Relaxed crystal structures

BaZn2O3 (Immm), no spin, relaxed in r2SCAN:
{"group": "Immm", "cell": {"a": 3.531, "b": 4.31, "c": 10.469}, "sites": [["Ba", "2a", 0, 0, 0], ["Zn", "4i", 0, 0, 0.3111], ["O", "2c", 0.5, 0.5, 0], ["O", "4j", 0.5, 0, 0.2146]]}
